Relaxed crystal structures

Ca2CrVO6 (P21/c), relaxed in PBE:
{"group": "P2_1/n", "cell": {"a": 5.317, "b": 5.376, "c": 7.542, "beta": 90}, "sites": [["Ca", "4e", 0.993, 0.0375, 0.2496], ["Cr", "2c", 0, 0.5, 0], ["V", "2b", 0.5, 0, 0], ["O", "4e", 0.0661, 0.4875, 0.2535], ["O", "4e", 0.71, 0.2826, 0.035], ["O", "4e", 0.2167, 0.211, 0.9661]]}

VPO4 (I-4), relaxed in PBE:
{"group": "I-4", "cell": {"a": 5.241, "c": 7.634}, "sites": [["V", "2a", 0, 0, 0], ["P", "2c", 0, 0.5, 0.25], ["O", "8g", 0.1094, 0.282, 0.1349]]}
